Relaxed structures: Fm-3m Pt(111) on Fd-3m SrPd2(111)

4 cells of Pt(111) on 1 of SrPd2(111), with [01-1] along [10-1]; the film is strained by −0.5% and −0.5% in the plane and +0.8% along its normal. The learned potential PET-MAD placed the film on the substrate, for up to three pairs of terminations. DFT then relaxed up to 6 Å on each side of the interface, with the rest of the substrate held and the rest of the film rigid, and the same atoms of each slab alone.

The interface (Pd12Pt24Sr6), relaxed in r2SCAN+rVV10:
42
Lattice="5.5391 0 0 -2.7696 4.797 0 0 0 40.32" pbc="T T F"
Sr 0.002 3.2 6.985
Pd 1.374 0.793 8.599
Pd 4.165 0.796 8.597
Pd 2.769 3.214 8.597
Sr -0.001 3.199 10.325
Pd 2.771 1.6 10.843
Sr 2.766 4.796 11.412
Pd 2.77 0 13.097
Pd -1.385 2.398 13.097
Pd 1.385 2.398 13.097
Sr -2.767 4.794 14.825
Pd 0.003 3.194 15.317
Sr 2.773 1.595 15.966
Pd 0.003 1.605 17.562
Pd -1.372 3.985 17.562
Pd 1.377 3.985 17.561
Sr 2.771 1.591 19.383
Pd 2.773 4.786 19.729
Pt 1.381 0.776 21.939
Pt 4.17 0.778 21.942
Pt 0.008 3.181 21.892
Pt 2.777 3.195 21.939
Pt 2.756 1.592 24.219
Pt -0.013 1.599 24.255
Pt -1.388 3.985 24.257
Pt 1.365 3.986 24.255
Pt 2.701 0.027 26.526
Pt 5.469 0.024 26.519
Pt 1.318 2.42 26.528
Pt 4.082 2.42 26.526
Pt 1.279 0.844 28.784
Pt 4.049 0.844 28.784
Pt -0.106 3.242 28.784
Pt 2.664 3.242 28.784
Pt -0.105 1.644 31.051
Pt 2.664 1.644 31.051
Pt -1.49 4.042 31.051
Pt 1.28 4.042 31.051
Pt 2.661 0.047 33.357
Pt 5.431 0.047 33.357
Pt 1.276 2.446 33.357
Pt 4.046 2.446 33.357

The strained slab of Fm-3m Pt(111) alone (Pt24), relaxed in r2SCAN+rVV10:
24
Lattice="5.5391 0 0 -2.7696 4.797 0 0 0 25.6" pbc="T T F"
Pt 1.505 0.712 7.103
Pt 4.274 0.712 7.103
Pt 0.12 3.111 7.103
Pt 2.889 3.111 7.103
Pt 0.078 1.535 9.408
Pt 2.848 1.535 9.408
Pt -1.307 3.933 9.408
Pt 1.463 3.933 9.408
Pt 1.393 2.374 11.675
Pt 4.163 2.374 11.675
Pt 0.008 4.772 11.675
Pt 2.778 4.772 11.675
Pt 1.373 0.787 13.932
Pt 4.142 0.787 13.932
Pt -0.012 3.185 13.932
Pt 2.758 3.185 13.932
Pt -0.011 1.587 16.199
Pt 2.758 1.587 16.199
Pt -1.396 3.985 16.199
Pt 1.373 3.985 16.199
Pt 1.37 2.389 18.505
Pt 4.14 2.389 18.505
Pt -0.015 4.787 18.505
Pt 2.755 4.787 18.505

The interface (Pd12Pt24Sr6), relaxed in r2SCAN+rVV10:
42
Lattice="5.5391 0 0 -2.7696 4.797 0 0 0 40.32" pbc="T T F"
Pd 0.001 0.004 6.725
Sr -0.002 3.192 6.963
Pd 1.393 0.801 8.868
Pd 4.148 0.802 8.869
Pd 2.77 3.19 8.866
Sr -0.002 3.196 10.471
Pd 2.77 1.599 11.087
Sr 2.767 4.794 11.62
Pd 2.77 0 13.317
Pd -1.385 2.398 13.317
Pd 1.385 2.398 13.317
Sr 5.536 0.003 15.008
Pd -0.006 3.203 15.53
Sr 2.764 1.604 16.17
Pd -0.007 1.599 17.747
Pd 1.383 4.008 17.747
Pd -1.4 4.009 17.753
Sr 2.771 1.607 19.657
Pt 5.069 0.299 22.148
Pt 0.912 2.699 22.18
Pt 2.289 0.275 22.256
Pt 3.698 2.718 22.251
Pt 0.867 1.125 24.518
Pt 3.647 1.121 24.534
Pt 2.254 3.527 24.517
Pt -0.502 3.516 24.567
Pt -0.592 1.967 26.815
Pt 2.177 1.97 26.801
Pt -1.98 4.37 26.803
Pt 0.796 4.37 26.815
Pt 2.133 0.397 29.066
Pt 4.903 0.397 29.066
Pt 0.748 2.796 29.066
Pt 3.518 2.796 29.066
Pt 0.749 1.197 31.333
Pt 3.518 1.197 31.333
Pt -0.636 3.596 31.333
Pt 2.134 3.596 31.333
Pt -0.639 1.999 33.639
Pt 2.131 1.999 33.639
Pt -2.024 4.398 33.639
Pt 0.746 4.398 33.639
